Relaxed surfaces of Au (Fm-3m)

Miller indices refer to the conventional cell with roughly a = 4.1 Å. A slab's termination, or an adsorbate's site, needn't be the most stable one. Unless it was free, the lattice is the bulk crystal's, which may come from another functional.

A (111) slab (Au4), relaxed in RPBE:
4
Lattice="2.9691 0 0 -1.4845 2.5713 0 0 0 21.4927" pbc="T T F"
Au 0 0 7.103
Au 0 1.714 9.546
Au 1.485 0.857 11.947
Au 0 0 14.39

A (111) slab with CO added as an adsorbate (Au12CO), relaxed in RPBE with the first 6 atoms held:
14
Lattice="0 5.1426 0 -4.4536 2.5713 0 0 0 21.4927" pbc="T T F"
Au 0 0 5.853
Au -1.485 2.571 5.853
Au -2.969 5.143 5.853
Au -2.969 1.714 8.296
Au 0 1.714 8.296
Au -1.485 4.285 8.296
Au -1.446 0.836 10.714
Au -3.007 3.407 10.714
Au 0 3.473 10.713
Au -1.484 2.574 13.066
Au -2.969 5.145 13.066
Au 0 0.003 13.342
C 0 5.137 15.385
O 0 5.123 16.533

A (111) slab with CO added as an adsorbate (Au12CO), relaxed in RPBE with the first 6 atoms held:
14
Lattice="0 5.1426 0 -4.4536 2.5713 0 0 0 21.4927" pbc="T T F"
Au 0 0 5.853
Au -1.485 2.571 5.853
Au -2.969 5.143 5.853
Au -2.969 1.714 8.296
Au 0 1.714 8.296
Au -1.485 4.285 8.296
Au -1.502 0.867 10.671
Au -2.921 3.455 10.741
Au -4.452 5.945 10.741
Au -4.426 2.555 12.988
Au -1.357 2.624 13.405
Au -2.951 5.006 13.405
C -2.229 1.287 14.849
O -2.28 1.317 16.016

A (111) slab with CO added as an adsorbate (Au12CO), relaxed in RPBE with the first 6 atoms held:
14
Lattice="0 5.1426 0 -4.4536 2.5713 0 0 0 21.4927" pbc="T T F"
Au 0 0 5.853
Au -1.485 2.571 5.853
Au -2.969 5.143 5.853
Au -2.969 1.714 8.296
Au 0 1.714 8.296
Au -1.485 4.285 8.296
Au -1.485 0.857 10.653
Au -2.969 3.428 10.752
Au 0 3.428 10.752
Au -4.412 2.547 13.237
Au -1.485 2.619 13.237
Au -3.011 5.119 13.237
C -1.485 0.857 14.661
O -1.485 0.857 15.834

A (111) slab with CO2H added as an adsorbate (Au12CHO2), relaxed in RPBE with the first 6 atoms held:
16
Lattice="0 5.1426 0 -4.4536 2.5713 0 0 0 21.4927" pbc="T T F"
Au 0 0 5.853
Au -1.485 2.571 5.853
Au -2.969 5.143 5.853
Au -2.969 1.714 8.296
Au 0 1.714 8.296
Au -1.485 4.285 8.296
Au -1.485 0.886 10.727
Au -2.936 3.409 10.715
Au -0.033 3.409 10.715
Au -4.431 2.57 13.067
Au -2.992 5.141 13.067
Au -1.485 2.622 13.42
C -1.485 2.33 15.528
H -1.485 4.243 15.855
O -1.485 1.199 15.965
O -1.485 3.391 16.339

A (111) slab with CO2H added as an adsorbate (Au12CHO2), relaxed in RPBE with the first 6 atoms held:
16
Lattice="0 5.1426 0 -4.4536 2.5713 0 0 0 21.4927" pbc="T T F"
Au 0 0 5.853
Au -1.485 2.571 5.853
Au -2.969 5.143 5.853
Au -2.969 1.714 8.296
Au 0 1.714 8.296
Au -1.485 4.285 8.296
Au -2.969 3.421 10.649
Au -1.425 0.912 10.753
Au -0.059 3.483 10.753
Au -2.969 5.153 12.951
Au -4.412 2.657 13.334
Au -1.526 2.657 13.334
C -2.969 2.406 15.3
H -2.969 4.315 15.638
O -2.969 6.415 15.736
O -2.969 3.463 16.122
